Relaxed point defects in TbCuW2O8 (P-1)

Each is one defect in a periodic cell, named by the atoms that it adds and removes. Nearby atoms may have rearranged, and its site needn't be the most stable one. Unless it was free, the lattice is the bulk crystal's, which may come from another functional.

One interstitial P atom (Cu8O64PTb8W16, charge +1), loosely relaxed in r2SCAN:
97
Lattice="7.0945 -7.2313 -0.0018 -0.5415 -1.0973 -11.703 10.1492 3.1111 -5.8593" pbc="T T T"
Cu 11.305 -0.451 -17.157
O 8.023 1.518 -16.403
O 12.153 -1.994 -16.183
W 13.267 -5.361 -15.85
O 13.938 -3.933 -14.993
O 10.03 0.323 -14.649
O 5.998 0.598 -14.642
Tb 6.669 -1.703 -14.429
O 9.159 -2.374 -14.334
Tb 13.644 -1.781 -14.302
W 9.853 -0.955 -13.455
O 4.573 -1.612 -13.342
O 11.609 -1.597 -13.264
O 11.112 -4.294 -13.163
O 15.388 -5.239 -13.067
O 8.479 -5.084 -12.867
O 8.012 -0.607 -12.89
O 6.461 -2.99 -12.478
Cu 11.825 -5.872 -12.183
O 13.504 -3.019 -12.205
W 4.741 -3.087 -11.984
W 11.737 -3.181 -11.832
O 3.115 0.15 -11.847
O 10.071 0.207 -11.808
O 9.795 -2.38 -11.651
O 2.825 -2.435 -11.648
W 8.098 0.991 -11.612
W 8.3 -6.282 -11.545
Cu 8.104 -3.363 -11.462
Cu 15.104 -3.564 -11.28
O 6.333 0.886 -11.22
O 6.516 -6.34 -11.121
O 4.889 -1.528 -10.628
O 11.821 -1.572 -10.548
O 11.529 -4.199 -10.388
O 5.232 -3.999 -10.292
O 8.758 2.114 -10.295
O 9.01 -5.376 -10.176
O 1.292 -0.709 -10.197
O 8.224 -0.583 -10.179
W 3.075 -1.245 -9.991
W 9.987 -1.206 -9.982
P 6.794 -3.722 -9.77
Tb 6.33 -7.713 -9.065
Tb 6.168 -0.296 -9.056
O 3.741 0.169 -9.086
O 10.679 0.212 -9.108
O 2.955 -2.578 -8.851
O 13.829 -2.711 -8.805
O 9.797 -2.507 -8.81
O 6.677 -2.573 -8.645
Tb 10.514 -4.842 -8.461
Tb 10.336 2.415 -8.524
O 12.914 -5.394 -8.45
O 5.703 -5.709 -8.149
W 13.659 -3.972 -7.594
W 6.608 -4.259 -7.462
O 8.426 -4.694 -7.378
O 15.411 -4.621 -7.429
O 7.959 -7.387 -7.275
O 7.827 -0.068 -7.321
O 12.118 -1.01 -7.206
O 5.133 -0.997 -7.15
O 4.802 -3.659 -7.009
O 11.826 -3.611 -7.019
O 10.246 1.177 -6.389
O 10.365 -6.122 -6.349
Cu 1.539 -1.72 -6.223
Cu 8.493 -1.671 -6.245
W 8.61 -6.269 -5.959
O 13.909 -2.829 -5.97
W 8.48 1.037 -6.001
O 6.899 -2.875 -5.947
W 11.931 -2.02 -5.751
O 6.506 1.806 -5.784
O 6.616 -5.485 -5.741
W 4.951 -2.072 -5.742
Cu 4.918 0.618 -5.469
O 3.186 -2.207 -5.337
O 10.173 -2.122 -5.343
O 8.687 -4.65 -4.693
O 8.299 -0.022 -4.577
O 1.295 -0.05 -4.507
O 5.603 -0.961 -4.419
O 5.099 -3.641 -4.28
O 12.056 -3.606 -4.335
W 6.866 -4.257 -4.11
Tb 3.007 -3.525 -3.266
O 7.594 -2.85 -3.251
Tb 10.017 -3.46 -3.224
O 10.617 -5.812 -2.976
O 6.689 -5.549 -2.925
O 2.667 -1.328 -2.623
W 3.333 0.132 -1.798
O 4.621 -3.311 -1.345
O 8.637 -6.708 -1.206
Cu 5.431 -4.799 -0.389

One interstitial P atom (Cu8O64PTb8W16, charge -2, atomic moments summing to 0.9 μB), loosely relaxed in r2SCAN:
97
Lattice="7.0945 -7.2313 -0.0018 -0.5415 -1.0973 -11.703 10.1492 3.1111 -5.8593" pbc="T T T"
Cu 11.318 -0.439 -17.093
O 15.119 -5.668 -16.358
O 12.018 -2.024 -16.144
W 13.244 -5.357 -15.809
O 13.855 -3.917 -14.943
O 10.061 0.323 -14.686
O 5.946 0.629 -14.556
O 9.223 -2.394 -14.396
Tb 6.517 -1.751 -14.386
Tb 13.681 -1.694 -14.399
W 9.872 -0.977 -13.506
O 4.496 -1.627 -13.342
O 11.64 -1.589 -13.289
O 11.202 -4.29 -13.228
O 15.422 -5.243 -13.111
O 8.611 -5.066 -12.85
O 8.023 -0.645 -12.935
Cu 12.089 -5.871 -12.497
O 6.36 -3.076 -12.49
O 13.547 -3.015 -12.214
W 4.606 -3.161 -12.064
W 11.783 -3.178 -11.876
O 10.082 0.212 -11.852
W 8.584 -6.504 -11.748
O 9.816 -2.365 -11.719
O 3.401 0.243 -11.735
Cu 8.045 -3.154 -11.578
O 2.754 -2.334 -11.616
W 8.128 0.966 -11.647
Cu 4.883 -6.11 -11.419
Cu 15.207 -3.55 -11.407
O 6.365 0.822 -11.255
O 6.741 -5.949 -10.773
O 11.845 -1.569 -10.564
O 4.547 -4.221 -10.547
O 4.914 -1.642 -10.528
O 11.539 -4.209 -10.446
O 8.745 2.109 -10.34
O 1.366 -0.692 -10.201
O 8.253 -0.599 -10.228
P 7.501 -4.593 -10.052
O 8.947 -5.318 -10.003
W 10.019 -1.262 -10.022
W 3.165 -1.241 -9.926
Tb 6.234 -0.4 -9.064
O 10.639 0.173 -9.128
Tb 6.43 -7.682 -9.045
O 3.808 0.191 -9.027
O 13.846 -2.706 -8.788
O 9.849 -2.553 -8.842
O 2.916 -2.52 -8.742
Tb 10.378 2.384 -8.592
O 13.01 -5.399 -8.467
Tb 10.605 -4.845 -8.467
O 6.759 -2.555 -8.526
O 5.72 -5.601 -8.291
W 6.696 -4.13 -7.673
W 13.714 -3.964 -7.589
O 8.514 -4.658 -7.384
O 15.448 -4.632 -7.386
O 7.987 -7.342 -7.34
O 7.855 -0.061 -7.293
O 12.078 -1.03 -7.212
O 4.828 -3.624 -7.064
O 5.174 -0.956 -7.136
O 11.867 -3.634 -7.017
O 10.402 -6.11 -6.343
O 10.243 1.136 -6.306
Cu 1.53 -1.696 -6.247
Cu 8.46 -1.661 -6.242
W 8.631 -6.206 -6.007
W 8.482 1.039 -5.954
O 6.643 -5.439 -5.85
O 6.915 -2.898 -5.936
O 13.911 -2.814 -5.93
W 4.952 -2.112 -5.795
W 11.896 -2.039 -5.76
O 6.514 1.814 -5.743
O 3.182 -2.188 -5.375
O 10.137 -2.161 -5.395
Cu 4.937 0.608 -5.446
O 8.703 -4.659 -4.708
O 1.265 -0.056 -4.605
O 8.245 0.013 -4.509
O 12.032 -3.639 -4.35
O 5.6 -0.996 -4.443
O 5.064 -3.652 -4.322
W 6.836 -4.248 -4.193
O 7.58 -2.878 -3.26
Tb 9.993 -3.515 -3.2
Tb 2.985 -3.373 -3.229
O 6.638 -5.601 -3.095
O 10.543 -5.772 -2.875
O 2.479 -1.325 -2.53
W 3.167 0.235 -1.61
O 4.533 -3.263 -1.528
O 8.27 -6.667 -1.236

One interstitial P atom (Cu8O64PTb8W16, atomic moments summing to 0.9 μB), loosely relaxed in r2SCAN:
97
Lattice="7.0945 -7.2313 -0.0018 -0.5415 -1.0973 -11.703 10.1492 3.1111 -5.8593" pbc="T T T"
Cu 11.312 -0.457 -17.154
O 8.021 1.523 -16.395
O 12.153 -1.993 -16.185
W 13.264 -5.361 -15.845
O 13.915 -3.933 -14.982
O 10.035 0.318 -14.648
O 5.996 0.589 -14.642
Tb 6.668 -1.722 -14.435
O 9.169 -2.379 -14.342
Tb 13.698 -1.757 -14.309
W 9.859 -0.963 -13.455
O 4.568 -1.608 -13.347
O 11.621 -1.6 -13.268
O 11.115 -4.292 -13.17
O 15.381 -5.261 -13.078
O 8.474 -5.09 -12.884
O 8.014 -0.619 -12.896
O 6.469 -2.996 -12.467
Cu 11.817 -5.866 -12.181
O 13.507 -3.028 -12.198
W 4.734 -3.084 -12.003
O 3.103 0.16 -11.854
W 11.739 -3.18 -11.835
O 10.073 0.199 -11.809
O 2.803 -2.416 -11.662
O 9.785 -2.389 -11.654
W 8.093 0.98 -11.616
W 8.286 -6.267 -11.544
Cu 8.104 -3.385 -11.44
Cu 15.128 -3.57 -11.308
O 6.329 0.89 -11.226
O 6.505 -6.337 -11.115
O 4.885 -1.505 -10.651
O 11.82 -1.574 -10.55
O 11.528 -4.198 -10.391
O 5.198 -3.967 -10.282
O 8.756 2.111 -10.304
O 9.016 -5.351 -10.196
O 1.291 -0.687 -10.201
O 8.223 -0.58 -10.186
W 3.078 -1.24 -10.007
W 9.982 -1.21 -9.988
P 6.745 -3.699 -9.725
Tb 6.161 -0.314 -9.055
O 3.74 0.174 -9.091
O 10.67 0.21 -9.112
Tb 6.339 -7.696 -9.049
O 2.945 -2.572 -8.872
O 13.828 -2.711 -8.801
O 9.803 -2.507 -8.812
O 6.689 -2.504 -8.633
O 12.925 -5.395 -8.453
Tb 10.501 -4.844 -8.454
Tb 10.342 2.422 -8.542
O 5.712 -5.758 -8.121
W 13.66 -3.975 -7.593
W 6.614 -4.246 -7.46
O 8.474 -4.749 -7.375
O 15.418 -4.615 -7.426
O 7.971 -7.414 -7.272
O 7.838 -0.061 -7.319
O 12.114 -1.015 -7.212
O 5.134 -0.958 -7.129
O 4.761 -3.62 -7.01
O 11.828 -3.611 -7.02
O 10.253 1.179 -6.385
O 10.4 -6.132 -6.338
Cu 1.547 -1.727 -6.209
Cu 8.469 -1.679 -6.239
W 8.641 -6.27 -5.979
O 13.905 -2.83 -5.965
W 8.488 1.041 -6
O 6.884 -2.879 -5.925
W 4.943 -2.086 -5.76
O 6.516 1.81 -5.786
O 6.633 -5.496 -5.732
W 11.927 -2.02 -5.749
Cu 4.944 0.608 -5.453
O 10.167 -2.118 -5.35
O 3.182 -2.211 -5.313
O 8.699 -4.656 -4.683
O 8.304 -0.02 -4.575
O 1.291 -0.038 -4.506
O 5.609 -0.98 -4.414
O 5.098 -3.649 -4.266
O 12.049 -3.61 -4.34
W 6.868 -4.263 -4.117
Tb 3.012 -3.525 -3.27
O 7.601 -2.852 -3.256
Tb 10.008 -3.466 -3.23
O 10.62 -5.813 -2.97
O 6.682 -5.551 -2.926
O 2.651 -1.333 -2.621
W 3.317 0.129 -1.798
O 4.613 -3.316 -1.351
O 8.626 -6.701 -1.208
Cu 5.429 -4.8 -0.38

One interstitial Mg atom (Cu8MgO64Tb8W16, charge +2), loosely relaxed in r2SCAN:
97
Lattice="7.0945 -7.2313 -0.0018 -0.5415 -1.0973 -11.703 10.1492 3.1111 -5.8593" pbc="T T T"
Cu 11.343 -0.442 -17.116
O 8.047 1.493 -16.363
O 12.046 -2.012 -16.09
W 13.32 -5.339 -15.821
O 14.016 -3.927 -14.931
O 10.029 0.299 -14.571
O 6.032 0.602 -14.634
Tb 6.658 -1.657 -14.388
O 9.145 -2.418 -14.331
Tb 13.619 -1.768 -14.268
W 9.818 -1.021 -13.422
O 11.139 -4.327 -13.157
O 4.672 -1.611 -13.166
O 11.598 -1.616 -13.211
O 8.506 -5.246 -13.014
O 15.416 -5.213 -12.992
Cu 6.746 -4.477 -12.957
O 8.015 -0.596 -12.873
O 13.489 -3.061 -12.166
Cu 11.816 -5.871 -12.055
W 11.711 -3.206 -11.831
O 6.614 -2.922 -11.834
O 10.189 -7.015 -11.729
W 4.749 -3.15 -11.702
O 10.099 0.181 -11.736
O 9.773 -2.394 -11.627
W 8.113 0.983 -11.552
W 8.249 -6.276 -11.527
O 2.838 -2.381 -11.532
Cu 15.148 -3.563 -11.295
O 6.46 -6.491 -11.191
O 6.354 0.869 -11.16
Mg 8.136 -3.048 -10.505
O 11.886 -1.561 -10.505
O 11.489 -4.206 -10.37
O 4.867 -1.546 -10.428
O 8.713 -5.017 -10.285
O 4.541 -4.178 -10.287
O 8.249 -0.681 -10.205
O 8.759 2.083 -10.231
O 1.284 -0.559 -10.121
W 10.134 -1.091 -10.002
W 3.055 -1.181 -9.864
Tb 6.325 -7.716 -9.024
O 9.746 -2.508 -8.972
Tb 6.249 -0.338 -9.016
O 3.697 0.263 -9.009
O 10.727 0.279 -9.025
O 6.938 -2.846 -8.844
O 13.871 -2.709 -8.749
O 2.846 -2.466 -8.689
O 6.019 -5.511 -8.417
O 12.967 -5.412 -8.446
Tb 10.511 -4.779 -8.422
Tb 10.389 2.47 -8.446
W 6.677 -4.076 -7.567
W 13.678 -3.994 -7.566
O 8.444 -4.685 -7.351
O 15.442 -4.626 -7.377
O 7.951 -7.383 -7.251
O 7.867 -0.097 -7.301
O 5.179 -1.058 -7.181
O 12.149 -1.004 -7.167
O 4.867 -3.681 -7.031
O 11.841 -3.62 -7.015
O 10.364 -6.118 -6.31
Cu 1.587 -1.721 -6.292
O 10.262 1.157 -6.33
Cu 8.512 -1.671 -6.177
W 8.497 1.023 -5.978
W 8.604 -6.265 -5.942
O 6.919 -2.876 -5.938
O 13.919 -2.825 -5.927
O 6.528 1.81 -5.761
O 6.61 -5.473 -5.739
W 4.954 -2.071 -5.725
W 11.954 -2.024 -5.716
Cu 4.936 0.615 -5.48
O 3.192 -2.218 -5.349
O 10.189 -2.171 -5.341
O 8.685 -4.632 -4.654
O 1.297 -0.031 -4.48
O 8.276 -0.032 -4.544
O 5.589 -0.95 -4.409
O 5.097 -3.646 -4.311
O 12.099 -3.615 -4.317
W 6.846 -4.307 -4.139
Tb 10.101 -3.503 -3.252
Tb 3.102 -3.491 -3.171
O 7.49 -2.841 -3.201
O 10.713 -5.836 -2.878
O 6.67 -5.563 -2.914
O 2.772 -1.305 -2.574
W 3.441 0.115 -1.693
O 4.661 -3.207 -1.338
O 8.702 -6.753 -1.142
Cu 5.448 -4.787 -0.443

One interstitial Mg atom (Cu8MgO64Tb8W16), loosely relaxed in r2SCAN:
97
Lattice="7.0945 -7.2313 -0.0018 -0.5415 -1.0973 -11.703 10.1492 3.1111 -5.8593" pbc="T T T"
Cu 11.317 -0.47 -17.129
O 8.061 1.501 -16.422
O 12.074 -2.05 -16.169
W 13.335 -5.338 -15.856
O 14.043 -3.901 -15.012
O 10.065 0.335 -14.711
O 6.047 0.629 -14.638
O 9.225 -2.381 -14.383
Tb 6.583 -1.694 -14.355
Tb 13.674 -1.721 -14.386
W 9.901 -0.947 -13.521
O 11.658 -1.572 -13.302
O 11.192 -4.261 -13.187
O 4.573 -1.667 -13.228
O 15.446 -5.205 -13.109
O 8.553 -5.112 -12.98
O 8.051 -0.618 -12.94
O 13.589 -2.995 -12.255
Cu 11.929 -5.803 -12.187
O 6.449 -3.176 -12.103
Cu 8.279 -3.319 -11.954
W 4.623 -3.148 -11.937
W 11.83 -3.147 -11.857
O 10.101 0.221 -11.867
W 8.44 -6.382 -11.718
O 9.885 -2.359 -11.701
W 8.146 0.997 -11.663
O 3.289 0.227 -11.629
O 2.776 -2.378 -11.544
Cu 15.174 -3.561 -11.316
O 6.39 0.833 -11.242
O 6.545 -6.274 -11.125
O 11.887 -1.545 -10.578
O 4.884 -1.595 -10.456
O 4.637 -4.17 -10.38
O 11.573 -4.18 -10.422
O 8.783 2.101 -10.331
O 8.695 -5.074 -10.223
Mg 6.695 -4.485 -10.221
O 1.345 -0.637 -10.178
O 8.281 -0.597 -10.231
W 10.037 -1.223 -10.029
W 3.113 -1.212 -9.863
Tb 6.396 -7.664 -9.153
Tb 6.264 -0.395 -9.088
O 10.703 0.189 -9.133
O 3.717 0.222 -8.963
O 6.873 -2.898 -8.825
O 13.831 -2.757 -8.815
O 9.836 -2.496 -8.84
O 2.894 -2.514 -8.696
Tb 10.401 -4.805 -8.594
O 12.981 -5.471 -8.515
Tb 10.396 2.347 -8.529
O 6.06 -5.434 -8.437
W 13.648 -4.038 -7.632
O 15.413 -4.694 -7.424
W 6.686 -4.007 -7.431
O 7.948 -7.306 -7.295
O 8.454 -4.622 -7.311
O 7.85 -0.144 -7.32
O 5.202 -1.066 -7.189
O 12.113 -1.047 -7.218
O 11.819 -3.677 -7.066
O 4.843 -3.669 -6.981
O 10.345 -6.101 -6.303
Cu 1.523 -1.667 -6.282
O 10.231 1.074 -6.34
Cu 8.561 -1.671 -6.214
O 13.902 -2.864 -5.989
W 8.465 0.994 -5.997
W 8.588 -6.22 -5.945
O 6.926 -2.805 -5.905
W 11.957 -2.076 -5.779
O 6.512 1.791 -5.768
O 6.6 -5.416 -5.716
W 4.914 -2.035 -5.714
Cu 4.894 0.646 -5.464
O 10.194 -2.218 -5.359
O 3.152 -2.137 -5.363
O 8.654 -4.627 -4.622
O 1.268 -0.03 -4.519
O 8.22 -0.031 -4.543
O 5.563 -0.907 -4.415
O 5.083 -3.584 -4.295
O 12.104 -3.64 -4.333
W 6.834 -4.248 -4.048
Tb 10.087 -3.484 -3.255
Tb 3.014 -3.396 -3.191
O 7.512 -2.816 -3.173
O 10.616 -5.8 -2.86
O 6.611 -5.52 -2.867
O 2.595 -1.329 -2.489
W 3.222 0.259 -1.591
O 4.625 -3.337 -1.398
O 8.394 -6.769 -1.177
Cu 5.498 -4.978 -0.535

One interstitial Mg atom (Cu8MgO64Tb8W16, charge -2), loosely relaxed in r2SCAN:
97
Lattice="7.0945 -7.2313 -0.0018 -0.5415 -1.0973 -11.703 10.1492 3.1111 -5.8593" pbc="T T T"
Cu 11.307 -0.463 -17.102
O 8.049 1.505 -16.408
O 12.073 -2.059 -16.224
W 13.29 -5.407 -15.867
O 13.96 -3.964 -15.009
O 10.1 0.317 -14.715
O 5.997 0.595 -14.613
O 9.292 -2.4 -14.412
Tb 13.693 -1.791 -14.428
Tb 6.492 -1.74 -14.429
W 9.924 -0.964 -13.525
O 11.676 -1.622 -13.288
O 11.199 -4.311 -13.195
O 4.571 -1.586 -13.181
W 2.67 -0.808 -13.247
O 15.434 -5.235 -13.115
O 8.069 -0.649 -12.97
O 8.578 -5.07 -12.932
Cu 11.998 -5.868 -12.301
O 13.569 -3.122 -12.195
O 6.412 -3.168 -12.131
W 4.594 -3.129 -11.95
Cu 8.238 -3.232 -11.95
O 10.125 0.211 -11.872
W 11.808 -3.202 -11.84
W 8.459 -6.337 -11.675
O 9.876 -2.373 -11.696
W 8.169 0.955 -11.679
O 3.293 0.251 -11.585
O 2.759 -2.348 -11.535
O 6.404 0.778 -11.272
Cu 15.17 -3.566 -11.234
O 6.581 -6.224 -11.076
O 11.895 -1.578 -10.565
O 4.61 -4.203 -10.445
O 11.515 -4.208 -10.399
O 4.87 -1.592 -10.427
O 8.772 2.06 -10.33
O 8.681 -5.039 -10.178
O 8.294 -0.636 -10.248
Mg 6.67 -4.494 -10.087
O 1.336 -0.616 -10.147
W 10.078 -1.215 -10.029
W 3.105 -1.189 -9.833
O 10.701 0.223 -9.154
Tb 6.399 -7.606 -9.082
Tb 6.298 -0.45 -9.101
O 13.863 -2.824 -8.886
O 3.683 0.237 -8.915
O 9.841 -2.466 -8.818
O 6.787 -2.914 -8.737
O 2.878 -2.529 -8.712
O 13.051 -5.523 -8.568
Tb 10.286 -4.789 -8.54
Tb 10.415 2.399 -8.547
O 5.929 -5.46 -8.428
W 13.647 -4.078 -7.691
O 15.428 -4.689 -7.416
O 7.963 -7.4 -7.285
O 8.401 -4.659 -7.276
W 6.493 -3.938 -7.281
O 12.122 -1.062 -7.285
O 7.886 -0.144 -7.329
O 5.249 -1.042 -7.209
O 11.832 -3.699 -7.121
O 4.571 -3.798 -6.925
O 10.351 -6.092 -6.305
Cu 1.705 -1.716 -6.287
O 10.251 1.104 -6.341
Cu 8.586 -1.626 -6.193
W 8.578 -6.201 -6.014
O 13.877 -2.894 -6.027
W 8.486 1 -5.995
W 5.09 -2.179 -5.84
W 11.966 -2.078 -5.845
O 6.512 1.748 -5.778
O 6.573 -5.399 -5.69
O 7.065 -2.812 -5.712
O 10.213 -2.237 -5.396
Cu 4.853 0.531 -5.421
O 3.256 -2.169 -5.278
O 8.679 -4.663 -4.572
O 1.211 0.007 -4.556
O 8.264 -0.026 -4.536
O 12.086 -3.666 -4.376
O 5.575 -0.954 -4.382
O 5.145 -3.668 -4.254
W 6.884 -4.273 -3.979
Tb 10.085 -3.487 -3.26
Tb 3.07 -3.28 -3.294
O 7.556 -2.858 -3.07
O 10.617 -5.764 -2.81
O 6.648 -5.584 -2.832
O 2.556 -1.267 -2.47
O 4.587 -3.207 -1.468
O 8.39 -6.727 -1.125
Cu 5.511 -5.394 -0.242

One interstitial Mg atom (Cu8MgO64Tb8W16, charge -1, atomic moments summing to 1 μB), loosely relaxed in r2SCAN:
97
Lattice="7.0945 -7.2313 -0.0018 -0.5415 -1.0973 -11.703 10.1492 3.1111 -5.8593" pbc="T T T"
Cu 11.316 -0.473 -17.109
O 8.061 1.507 -16.417
O 12.079 -2.053 -16.172
W 13.332 -5.347 -15.858
O 14.004 -3.913 -14.999
O 10.084 0.331 -14.709
O 6.039 0.617 -14.64
O 9.251 -2.38 -14.383
Tb 6.589 -1.705 -14.362
W 9.926 -0.946 -13.515
O 11.679 -1.58 -13.293
O 11.194 -4.267 -13.187
O 4.579 -1.661 -13.23
O 15.434 -5.219 -13.114
O 8.556 -5.101 -12.976
O 8.061 -0.629 -12.944
Cu 11.938 -5.814 -12.215
O 13.592 -3.028 -12.228
O 6.445 -3.183 -12.112
Cu 8.288 -3.287 -11.983
W 4.621 -3.147 -11.943
O 10.106 0.219 -11.862
W 11.83 -3.158 -11.849
W 8.441 -6.372 -11.714
O 9.887 -2.362 -11.698
W 8.145 0.984 -11.67
O 2.775 -2.377 -11.556
O 3.285 0.228 -11.628
Cu 15.195 -3.554 -11.302
O 6.386 0.816 -11.255
O 6.542 -6.27 -11.153
O 11.889 -1.552 -10.568
O 4.877 -1.59 -10.463
O 4.621 -4.169 -10.398
O 11.56 -4.187 -10.417
O 8.773 2.091 -10.335
O 8.684 -5.073 -10.227
Mg 6.678 -4.511 -10.201
O 1.338 -0.639 -10.185
O 8.281 -0.603 -10.232
W 10.044 -1.219 -10.028
W 3.108 -1.203 -9.867
Tb 6.398 -7.617 -9.129
Tb 6.262 -0.421 -9.078
O 10.696 0.198 -9.132
O 3.706 0.223 -8.961
O 6.868 -2.869 -8.84
O 13.835 -2.768 -8.819
O 9.842 -2.488 -8.834
O 2.893 -2.518 -8.711
Tb 10.368 -4.807 -8.571
Tb 10.403 2.375 -8.567
O 5.998 -5.463 -8.479
O 13 -5.486 -8.523
Tb 3.588 -4.832 -8.505
W 13.648 -4.052 -7.639
O 15.423 -4.692 -7.428
W 6.639 -3.959 -7.434
O 7.945 -7.355 -7.295
O 8.475 -4.677 -7.325
O 7.861 -0.144 -7.316
O 5.199 -1.051 -7.183
O 12.114 -1.054 -7.223
O 11.824 -3.683 -7.071
O 4.782 -3.669 -6.916
O 10.361 -6.108 -6.318
Cu 1.554 -1.67 -6.265
O 10.244 1.08 -6.34
Cu 8.534 -1.683 -6.192
W 8.592 -6.19 -6.007
O 13.903 -2.871 -5.99
W 8.48 0.998 -5.998
O 6.898 -2.786 -5.824
W 11.961 -2.079 -5.779
O 6.518 1.787 -5.778
O 6.595 -5.389 -5.722
W 4.92 -2.029 -5.704
Cu 4.894 0.64 -5.457
O 10.196 -2.209 -5.367
O 3.156 -2.146 -5.317
O 8.665 -4.621 -4.616
O 1.239 0.002 -4.555
O 8.236 -0.023 -4.539
O 5.565 -0.891 -4.393
O 12.096 -3.651 -4.345
O 5.086 -3.562 -4.243
W 6.846 -4.23 -4.06
Tb 10.076 -3.479 -3.263
Tb 3.017 -3.389 -3.195
O 7.543 -2.813 -3.159
O 10.623 -5.789 -2.854
O 6.611 -5.517 -2.888
O 2.59 -1.317 -2.501
W 3.225 0.26 -1.592
O 4.624 -3.336 -1.402
O 8.397 -6.759 -1.183
Cu 5.495 -4.995 -0.555

One interstitial Mg atom (Cu8MgO64Tb8W16, charge +1, atomic moments summing to 0.9 μB), loosely relaxed in r2SCAN:
97
Lattice="7.0945 -7.2313 -0.0018 -0.5415 -1.0973 -11.703 10.1492 3.1111 -5.8593" pbc="T T T"
Cu 11.35 -0.451 -17.123
O 8.037 1.482 -16.353
O 12.037 -2.031 -16.102
W 13.313 -5.344 -15.816
O 14 -3.929 -14.928
O 10.039 0.311 -14.578
O 6.025 0.596 -14.628
Tb 6.651 -1.663 -14.365
O 9.162 -2.407 -14.337
Tb 13.629 -1.754 -14.295
W 9.827 -1.008 -13.426
O 11.175 -4.309 -13.159
O 4.652 -1.659 -13.198
O 11.61 -1.597 -13.216
O 8.563 -5.207 -12.983
O 15.415 -5.205 -12.991
Cu 6.78 -4.536 -12.919
O 8.022 -0.587 -12.881
O 13.507 -3.033 -12.166
Cu 11.787 -5.872 -12.041
O 6.628 -2.909 -11.896
W 11.732 -3.183 -11.833
O 10.181 -7.038 -11.738
W 4.764 -3.157 -11.729
O 10.1 0.197 -11.743
O 9.79 -2.375 -11.633
W 8.114 0.99 -11.552
W 8.224 -6.276 -11.486
O 2.842 -2.397 -11.549
Cu 15.155 -3.56 -11.294
O 6.352 0.88 -11.176
O 6.433 -6.519 -11.12
Mg 8.131 -3.052 -10.536
O 4.892 -1.565 -10.46
O 11.892 -1.541 -10.5
O 11.519 -4.185 -10.373
O 4.552 -4.192 -10.304
O 8.726 -4.949 -10.245
O 8.243 -0.68 -10.216
O 8.757 2.089 -10.228
O 1.315 -0.499 -10.062
W 10.132 -1.086 -10.001
W 3.066 -1.21 -9.887
O 3.775 0.26 -9.05
Tb 6.332 -7.714 -9.026
O 9.75 -2.49 -8.963
Tb 6.209 -0.342 -9.034
O 10.703 0.286 -9.019
O 6.936 -2.847 -8.855
O 13.873 -2.707 -8.747
O 2.857 -2.501 -8.714
O 12.993 -5.414 -8.463
Tb 10.476 -4.827 -8.485
O 6.008 -5.508 -8.405
Tb 10.398 2.471 -8.435
W 6.679 -4.069 -7.571
W 13.669 -3.996 -7.57
O 15.44 -4.625 -7.365
O 8.441 -4.68 -7.341
O 7.858 -0.098 -7.304
O 7.942 -7.377 -7.238
O 5.184 -1.058 -7.175
O 12.129 -1.022 -7.172
O 4.869 -3.673 -7.032
O 11.829 -3.639 -7.031
O 10.359 -6.123 -6.318
Cu 1.587 -1.714 -6.289
O 10.255 1.149 -6.316
Cu 8.508 -1.666 -6.185
W 8.486 1.017 -5.976
W 8.602 -6.257 -5.935
O 6.919 -2.873 -5.937
O 13.908 -2.836 -5.922
O 6.521 1.804 -5.759
O 6.61 -5.466 -5.735
W 4.952 -2.069 -5.722
W 11.936 -2.048 -5.723
Cu 4.922 0.621 -5.466
O 3.19 -2.209 -5.347
O 10.175 -2.185 -5.342
O 8.685 -4.63 -4.645
O 1.293 -0.024 -4.473
O 8.258 -0.038 -4.541
O 5.589 -0.947 -4.408
O 5.094 -3.641 -4.309
O 12.087 -3.632 -4.319
W 6.846 -4.299 -4.135
Tb 10.096 -3.519 -3.208
O 7.486 -2.838 -3.19
Tb 3.103 -3.479 -3.15
O 10.73 -5.834 -2.881
O 6.662 -5.563 -2.919
O 2.729 -1.32 -2.558
W 3.416 0.12 -1.69
O 4.657 -3.248 -1.344
O 8.688 -6.736 -1.159
Cu 5.464 -4.795 -0.412
